Relaxed point defects in Cr2B (I4/mcm)

Each is one defect in a periodic cell, named by the atoms that it adds and removes. Nearby atoms may have rearranged, and its site needn't be the most stable one. Unless it was free, the lattice is the bulk crystal's, which may come from another functional.

One interstitial H atom (B16Cr32H), relaxed in r2SCAN with the lattice free:
49
Lattice="-10.2439 10.2439 0 15.3659 -15.3659 4.2453 -10.2439 20.4879 0" pbc="T T T"
B -2.558 2.561 1.054
B -5.117 5.121 1.054
B -2.558 7.681 1.054
H -7.68 10.243 1.054
B -5.109 10.243 1.054
B -7.68 12.814 1.054
B -10.242 15.365 1.054
B -7.68 17.916 1.054
B -10.25 20.487 1.054
Cr 4.283 -1.719 2.121
Cr 1.671 -0.894 2.144
Cr 0.846 1.718 2.121
Cr -0.838 3.401 2.114
Cr -3.412 4.267 2.116
Cr -1.704 5.975 2.116
Cr -4.277 6.841 2.114
Cr -0.852 8.535 2.115
Cr -3.409 9.394 2.114
Cr -6.786 11.137 2.144
Cr -4.263 11.951 2.115
Cr -5.972 13.66 2.115
Cr -8.529 14.514 2.114
Cr -6.831 16.216 2.114
Cr -9.388 17.071 2.115
Cr -11.95 21.336 2.114
B 5.132 -0.004 3.185
B 2.561 2.567 3.185
B 0.01 5.124 3.168
B -2.555 7.689 3.168
B -0.003 10.246 3.185
B -2.561 12.797 3.168
B -5.125 15.362 3.168
B -7.677 17.919 3.185
Cr 11.954 -9.391 4.238
Cr 9.394 -8.539 4.239
Cr 8.58 -6.016 4.209
Cr 6.793 -4.229 4.209
Cr 4.27 -3.415 4.239
Cr 5.978 -1.706 4.239
Cr 3.418 -0.855 4.238
Cr 6.837 0.85 4.239
Cr 4.284 1.719 4.239
Cr 0.859 3.413 4.239
Cr 3.415 4.272 4.239
Cr 1.713 5.97 4.239
Cr -0.839 6.84 4.232
Cr 0.845 8.523 4.239
Cr -1.709 9.392 4.239
Cr -4.276 13.647 4.232
